Relaxed structures from a DFT study of Pb on Pt's site at the coherent twin boundary on (111) in Pt (Fm-3m)

They can include metastable forms and reference structures, such as a clean host or a free molecule. Learned potentials proposed many of the starting structures, and made any amorphous part.

A guest at one site (PbPt191), relaxed in r2SCAN:
192
Lattice="8.3613 -4.8274 0 0 9.6548 0 0 0 36.4897" pbc="T T T"
Pt 5.574 -3.218 2.251
Pt 1.413 -0.816 2.284
Pt 4.186 -0.807 2.253
Pt 6.967 -0.799 2.253
Pt 0 1.632 2.284
Pt 2.787 1.609 2.251
Pt 5.57 1.606 2.253
Pt 1.394 4.028 2.253
Pt 4.176 4.021 2.253
Pt 6.948 4.012 2.284
Pt 0 6.436 2.251
Pt 2.792 6.433 2.253
Pt 6.967 -4.023 4.538
Pt 2.809 -1.622 4.549
Pt 5.583 -1.61 4.529
Pt 1.394 0.805 4.538
Pt 4.175 0.797 4.529
Pt 6.964 0.813 4.529
Pt 0 3.243 4.549
Pt 2.778 3.217 4.529
Pt 5.553 3.206 4.549
Pt 1.397 5.64 4.529
Pt 4.186 5.625 4.529
Pt 0 8.045 4.538
Pt 4.193 -2.421 6.807
Pt 6.972 -2.411 6.804
Pt 0 0 6.804
Pt 2.787 -0.005 6.804
Pt 5.574 0 6.8
Pt 1.389 2.416 6.804
Pt 4.169 2.407 6.807
Pt 6.964 2.416 6.804
Pt 0 4.841 6.807
Pt 2.787 4.827 6.8
Pt 5.574 4.823 6.804
Pt 1.398 7.244 6.804
Pt 5.573 -3.217 9.1
Pt 1.394 -0.805 9.102
Pt 4.181 -0.804 9.101
Pt 6.967 -0.805 9.101
Pt 0 1.609 9.102
Pt 2.788 1.61 9.1
Pt 5.575 1.609 9.101
Pt 1.394 4.023 9.101
Pt 4.181 4.023 9.101
Pt 6.968 4.023 9.102
Pt 0 6.435 9.1
Pt 2.787 6.436 9.101
Pt 4.179 -2.413 11.398
Pt 6.967 -2.414 11.397
Pt 0 0 11.399
Pt 2.787 0.001 11.397
Pt 5.574 0 11.398
Pt 1.394 2.413 11.397
Pt 4.182 2.415 11.398
Pt 6.969 2.413 11.397
Pt 0 4.825 11.398
Pt 2.787 4.827 11.398
Pt 5.574 4.828 11.397
Pt 1.393 7.241 11.397
Pt 6.968 -4.023 13.665
Pt 2.787 -1.609 13.665
Pt 5.574 -1.609 13.665
Pt 1.394 0.805 13.665
Pt 4.181 0.805 13.665
Pt 6.968 0.805 13.665
Pt 0 3.218 13.665
Pt 2.787 3.218 13.665
Pt 5.574 3.218 13.665
Pt 1.394 5.632 13.665
Pt 4.181 5.632 13.665
Pt 0 8.046 13.665
Pt 5.574 -3.218 15.935
Pt 1.394 -0.805 15.935
Pt 4.181 -0.804 15.936
Pt 6.968 -0.805 15.936
Pt 0 1.609 15.935
Pt 2.787 1.609 15.935
Pt 5.574 1.609 15.936
Pt 1.394 4.023 15.936
Pt 4.181 4.023 15.936
Pt 6.968 4.023 15.935
Pt 0 6.436 15.935
Pt 2.787 6.436 15.936
Pt 4.181 -2.414 18.208
Pt 6.968 -2.414 18.208
Pt 0 0 18.208
Pt 2.787 0 18.208
Pt 5.574 0 18.208
Pt 1.393 2.414 18.208
Pt 4.181 2.414 18.208
Pt 6.968 2.414 18.208
Pt 0 4.827 18.208
Pt 2.787 4.827 18.208
Pt 5.574 4.827 18.208
Pt 1.393 7.241 18.208
Pt 6.968 -4.023 20.48
Pt 2.787 -1.609 20.48
Pt 5.574 -1.609 20.48
Pt 1.394 0.805 20.48
Pt 4.181 0.804 20.48
Pt 6.968 0.805 20.48
Pt 0 3.218 20.48
Pt 2.787 3.218 20.48
Pt 5.574 3.218 20.48
Pt 1.394 5.632 20.48
Pt 4.181 5.632 20.48
Pt 0 8.046 20.48
Pt 5.574 -3.218 22.75
Pt 1.394 -0.805 22.751
Pt 4.181 -0.805 22.751
Pt 6.968 -0.805 22.751
Pt 0 1.609 22.751
Pt 2.787 1.609 22.75
Pt 5.574 1.609 22.751
Pt 1.394 4.023 22.751
Pt 4.181 4.023 22.751
Pt 6.968 4.023 22.751
Pt 0 6.437 22.75
Pt 2.787 6.437 22.751
Pt 4.182 -2.415 25.017
Pt 6.969 -2.413 25.018
Pt 0 0 25.017
Pt 2.787 -0.001 25.018
Pt 5.574 0 25.017
Pt 1.393 2.414 25.018
Pt 4.179 2.413 25.017
Pt 6.967 2.414 25.018
Pt 0 4.83 25.017
Pt 2.787 4.827 25.017
Pt 5.574 4.826 25.018
Pt 1.394 7.242 25.018
Pt 6.968 -4.023 27.314
Pt 2.788 -1.61 27.316
Pt 5.575 -1.609 27.315
Pt 1.394 0.805 27.314
Pt 4.181 0.804 27.315
Pt 6.967 0.805 27.315
Pt 0 3.22 27.316
Pt 2.787 3.219 27.315
Pt 5.573 3.217 27.316
Pt 1.394 5.632 27.315
Pt 4.181 5.631 27.315
Pt 0 8.046 27.314
Pt 4.169 -2.407 29.608
Pt 6.964 -2.416 29.612
Pt 0 0 29.612
Pt 2.787 0.005 29.612
Pt 5.574 0 29.616
Pt 1.398 2.411 29.612
Pt 4.193 2.421 29.608
Pt 6.972 2.411 29.612
Pt 0 4.814 29.608
Pt 2.787 4.827 29.616
Pt 5.574 4.832 29.612
Pt 1.389 7.239 29.612
Pt 5.553 -3.206 31.866
Pt 1.394 -0.805 31.878
Pt 4.175 -0.797 31.886
Pt 6.964 -0.813 31.886
Pt 0 1.61 31.878
Pt 2.809 1.622 31.866
Pt 5.583 1.61 31.886
Pt 1.397 4.015 31.886
Pt 4.186 4.03 31.886
Pt 6.967 4.023 31.878
Pt 0 6.412 31.866
Pt 2.778 6.437 31.886
Pt 6.948 -4.012 34.132
Pt 1.413 0.816 34.132
Pt 0 8.023 34.132
Pt 2.787 -1.609 34.165
Pt 5.57 -1.606 34.163
Pt 4.186 0.807 34.163
Pt 6.967 0.799 34.163
Pt 0 3.218 34.165
Pt 2.792 3.221 34.163
Pt 5.574 3.218 34.165
Pt 1.394 5.627 34.163
Pt 4.176 5.634 34.163
Pt 4.181 -2.414 36.453
Pt 6.952 -2.386 36.453
Pb 0 0 36.453
Pt 2.819 0 36.453
Pt 5.574 0 36.453
Pt 1.409 2.441 36.453
Pt 4.181 2.414 36.453
Pt 6.952 2.386 36.453
Pt 0 4.827 36.453
Pt 2.787 4.827 36.453
Pt 5.543 4.827 36.453
Pt 1.409 7.214 36.453
